Relaxed structures from a DFT study of these cases:
- (1-ethyl-1,4-cyclohexadiene)(ethylbenzene)ruthenium adsorbed on a full inhibitor layer of 3-hexyne (bound by hexyne → C6H9* + ½ H2; 3.2 per nm²) on bare Ru(0001)
- the reaction Ru(PhEt)(Et-chd) → Ru(PhEt)* + Et-chd* (Ru(PhEt)(Et-chd) = (1-ethyl-1,4-cyclohexadiene)(ethylbenzene)ruthenium) at a full inhibitor layer of 3-hexyne (bound by hexyne → C6H9* + ½ H2; 3.2 per nm²) on bare Ru(0001)
- (1-ethyl-1,4-cyclohexadiene)(ethylbenzene)ruthenium adsorbed on a full inhibitor layer of 3-hexyne (bound by hexyne → C6H9* + ½ H2; 3.2 per nm²), less one molecule per cell, on bare Ru(0001)
- the reaction Ru(PhEt)(Et-chd) → Ru(PhEt)* + Et-chd* (Ru(PhEt)(Et-chd) = (1-ethyl-1,4-cyclohexadiene)(ethylbenzene)ruthenium) at a full inhibitor layer of 3-hexyne (bound by hexyne → C6H9* + ½ H2; 3.2 per nm²), less one molecule per cell, on bare Ru(0001)

They can include metastable forms and reference structures, such as a clean host or a free molecule. Learned potentials proposed many of the starting structures, and made any amorphous part.

A slab (C40H58Ru101), relaxed in r2SCAN+rVV10 with the first 50 atoms held:
199
Lattice="13.485 0 0 -6.7425 11.6784 0 0 0 30" pbc="T T F"
Ru 0 1.557 6
Ru 2.697 1.557 6
Ru 5.394 1.557 6
Ru 8.091 1.557 6
Ru 10.788 1.557 6
Ru -1.349 3.893 6
Ru 1.348 3.893 6
Ru 4.045 3.893 6
Ru 6.742 3.893 6
Ru 9.439 3.893 6
Ru -2.697 6.229 6
Ru 0 6.229 6
Ru 2.697 6.229 6
Ru 5.394 6.229 6
Ru 8.091 6.229 6
Ru -4.046 8.564 6
Ru -1.349 8.564 6
Ru 1.348 8.564 6
Ru 4.045 8.564 6
Ru 6.742 8.564 6
Ru -5.394 10.9 6
Ru -2.697 10.9 6
Ru 0 10.9 6
Ru 2.697 10.9 6
Ru 5.394 10.9 6
Ru 1.348 0.779 8.126
Ru 4.045 0.779 8.126
Ru 6.742 0.779 8.126
Ru 9.439 0.779 8.126
Ru 12.136 0.779 8.126
Ru 0 3.114 8.126
Ru 2.697 3.114 8.126
Ru 5.394 3.114 8.126
Ru 8.091 3.114 8.126
Ru 10.788 3.114 8.126
Ru -1.349 5.45 8.126
Ru 1.348 5.45 8.126
Ru 4.045 5.45 8.126
Ru 6.742 5.45 8.126
Ru 9.439 5.45 8.126
Ru -2.697 7.786 8.126
Ru 0 7.786 8.126
Ru 2.697 7.786 8.126
Ru 5.394 7.786 8.126
Ru 8.091 7.786 8.126
Ru -4.046 10.121 8.126
Ru -1.349 10.121 8.126
Ru 1.348 10.121 8.126
Ru 4.045 10.121 8.126
Ru 6.742 10.121 8.126
Ru 10.789 1.555 10.231
Ru -1.354 3.892 10.237
Ru 1.346 3.897 10.234
Ru 4.045 3.881 10.223
Ru 6.751 3.9 10.239
Ru 9.437 3.905 10.227
Ru 2.708 6.208 10.24
Ru -4.045 8.561 10.217
Ru 1.353 8.563 10.233
Ru 4.034 8.558 10.24
Ru 6.732 8.57 10.241
Ru -2.706 10.892 10.239
Ru -0.003 10.914 10.245
Ru 5.391 10.895 10.241
Ru -0.011 1.546 10.251
Ru 2.691 1.559 10.257
Ru 5.392 1.559 10.262
Ru 8.099 1.563 10.252
Ru -2.693 6.236 10.257
Ru -0.001 6.243 10.257
Ru 5.381 6.222 10.254
Ru 8.102 6.24 10.261
Ru -1.336 8.575 10.258
Ru -5.382 10.89 10.255
Ru 2.697 10.916 10.252
Ru 1.356 0.745 12.297
Ru 6.807 0.772 12.301
Ru 8.066 3.145 12.288
Ru 10.74 3.191 12.335
Ru -1.314 5.466 12.295
Ru 1.326 5.451 12.273
Ru 6.757 5.452 12.289
Ru 2.683 7.716 12.349
Ru 5.425 7.768 12.292
Ru 8.014 7.768 12.349
Ru 6.722 10.138 12.286
Ru -1.338 10.183 12.286
Ru 12.142 0.73 12.39
Ru 4.057 0.832 12.367
Ru 9.434 0.822 12.369
Ru 0.014 3.136 12.371
Ru 2.624 3.069 12.363
Ru 5.5 3.067 12.363
Ru 4.049 5.454 12.383
Ru 9.443 5.505 12.371
Ru -2.601 7.75 12.373
Ru -0.011 7.793 12.369
Ru -4.034 10.142 12.378
Ru 4.077 10.091 12.396
Ru 1.307 10.184 12.359
C 12.143 2.253 13.818
C 4.093 3.765 13.755
C -4.021 8.454 13.756
C 2.659 9.254 13.794
C 10.83 1.733 13.878
C 4.057 2.343 13.893
C 9.382 7.032 13.908
C 1.377 8.656 13.853
C -0.359 3.016 14.52
C 4.091 4.984 14.516
C -3.978 9.682 14.509
C 3.762 9.748 14.547
H -1.653 4.716 14.75
H 4.839 7.879 14.755
H 1.979 5.018 14.894
H -3.003 9.907 14.945
H 7.395 9.902 14.851
H 0.452 2.454 14.985
H 5.052 5.261 14.95
H 7.427 5.33 15.002
H 3.599 10.699 15.041
H 9.319 0.814 15.12
H -0.157 7.765 15.078
H 3.824 0.677 15.236
C 10.155 1.517 15.225
C 0.705 8.429 15.196
H -0.468 10.248 15.203
H 6.239 1.338 15.288
C 4.112 1.732 15.282
C -0.79 4.259 15.254
H 0.004 5.007 15.286
C 9.247 6.459 15.308
C 4.63 8.795 15.328
C 2.909 5.33 15.381
H 9.861 5.559 15.407
C -5.144 10.117 15.36
H 9.686 2.471 15.499
H 7.154 6.992 15.548
H 2.856 6.405 15.556
H 5.581 9.254 15.598
H -5.112 11.194 15.552
C 7.803 6.12 15.664
C 0.264 9.739 15.839
C 5.5 1.861 15.904
H 3.367 2.239 15.908
H 1.41 7.908 15.855
H 11.705 0.201 16.002
H 5.806 2.909 15.965
H -3.855 7.196 16.023
H 1.113 10.417 15.963
C 11.112 1.061 16.324
H -1.089 4.046 16.289
H 4.135 8.487 16.26
H -5.158 9.599 16.33
H 2.965 4.829 16.36
H -1.746 6.746 16.46
H 11.814 1.853 16.587
H 7.737 5.765 16.696
H -0.183 9.553 16.818
H 5.516 1.432 16.908
H 10.559 0.788 17.225
H 0.382 5.763 17.305
C -1.385 7.015 17.445
H 11.05 3.711 17.841
C -0.174 6.453 17.928
H 2.762 7.283 17.906
H -3.084 8.266 17.94
H -0.001 3.321 18.34
C -2.137 7.861 18.274
H 8.874 4.59 18.636
C 10.94 4.036 18.872
C 2.825 7.267 18.996
H 12.339 1.191 19.056
H 1.893 5.335 19.215
C 0.373 6.822 19.194
H 0.598 1.106 19.341
H 3.824 6.922 19.271
C -0.22 3.126 19.397
C 9.555 4.28 19.431
Ru -1.731 5.954 19.409
H 2.706 8.292 19.351
C -0.322 1.617 19.633
C 1.744 6.355 19.581
C -1.66 8.141 19.587
C -1.48 3.842 19.792
H 9.1 3.411 19.939
H 0.625 3.522 19.972
C -0.385 7.677 20.012
C 9.879 5.445 20.339
H -2.259 8.745 20.257
H 9.167 6.253 20.471
H -0.506 1.399 20.687
H 1.827 6.322 20.67
H -0.019 7.939 20.998
C -1.865 3.909 21.26
C -2.556 5.255 21.269
H 10.998 3.068 21.615
H -0.965 3.935 21.88
H -2.455 5.913 22.126
